Relaxed surfaces of CaTb2Se4 (Pnma)

Miller indices refer to the conventional cell with roughly a = 13.5 Å, b = 4.1 Å, c = 13.7 Å. A slab's termination, or an adsorbate's site, needn't be the most stable one. Unless it was free, the lattice is the bulk crystal's, which may come from another functional.

A (001) slab (4 Ca, 16 Se and 8 Tb atoms), relaxed in r2SCAN+rVV10:
28
Lattice="4.045 0 0 0 13.4733 0 0 0 29.4486" pbc="T T F"
Se 3.034 10.496 7.752
Tb 1.011 8.862 8.676
Se 3.034 6.894 9.336
Se 1.011 0.394 9.651
Tb 3.034 12.036 10.128
Ca 1.011 5.136 10.376
Se 1.011 10.119 11.104
Se 3.034 3.333 11.472
Tb 1.011 1.381 12.247
Ca 3.034 8.574 12.587
Se 1.011 6.438 12.915
Se 3.034 13.002 12.973
Tb 3.034 4.76 14.022
Se 1.011 9.65 14.672
Se 1.011 2.913 14.777
Tb 3.034 11.496 15.427
Se 3.034 6.266 16.476
Se 1.011 13.174 16.533
Ca 3.034 1.837 16.862
Tb 1.011 8.117 17.202
Se 3.034 10.07 17.977
Se 1.011 3.382 18.345
Ca 1.011 11.872 19.073
Tb 3.034 5.3 19.321
Se 1.011 7.131 19.798
Se 3.034 0.157 20.112
Tb 1.011 2.126 20.772
Se 3.034 3.759 21.697

A (001) slab (8 Ca, 32 Se and 16 Tb atoms), relaxed in r2SCAN+rVV10 with the first 32 atoms held:
56
Lattice="4.045 0 0 0 13.4733 0 0 0 43.1568" pbc="T T F"
Tb 3.034 4.759 14.05
Se 1.011 9.65 14.544
Se 1.011 2.913 14.904
Tb 3.034 11.495 15.399
Se 3.034 6.257 16.521
Se 1.011 13.096 16.566
Ca 3.034 1.761 17.013
Tb 1.011 8.183 17.02
Se 3.034 10.017 17.845
Se 1.011 3.457 18.458
Tb 3.034 5.29 19.283
Ca 1.011 11.713 19.29
Se 3.034 0.377 19.736
Se 1.011 7.216 19.782
Tb 1.011 1.978 20.904
Se 3.034 10.56 21.398
Se 3.034 3.823 21.759
Tb 1.011 8.715 22.253
Se 1.011 0.48 23.375
Se 3.034 7.114 23.42
Ca 1.011 4.976 23.867
Tb 3.034 12.027 23.874
Se 1.011 10.193 24.699
Se 3.034 3.28 25.312
Tb 1.011 1.446 26.137
Ca 3.034 8.497 26.144
Se 1.011 6.359 26.591
Se 3.034 12.994 26.636
Tb 3.034 4.759 27.758
Se 1.011 9.65 28.252
Se 1.011 2.913 28.613
Tb 3.034 11.495 29.107
Se 3.034 10.532 7.722
Tb 1.011 8.912 8.659
Se 3.034 6.954 9.414
Se 1.011 0.473 9.685
Tb 3.034 12.103 10.104
Ca 1.011 5.15 10.416
Se 1.011 10.177 11.063
Se 3.034 3.353 11.518
Tb 1.011 1.403 12.326
Ca 3.034 8.564 12.475
Se 3.034 13.008 12.945
Se 1.011 6.437 12.953
Se 3.034 6.272 30.212
Se 1.011 13.174 30.203
Ca 3.034 1.827 30.682
Tb 1.011 8.139 30.831
Se 3.034 10.09 31.638
Se 1.011 3.441 32.094
Ca 1.011 11.887 32.741
Tb 3.034 5.366 33.053
Se 1.011 7.21 33.472
Se 3.034 0.217 33.742
Tb 1.011 2.176 34.498
Se 3.034 3.796 35.434
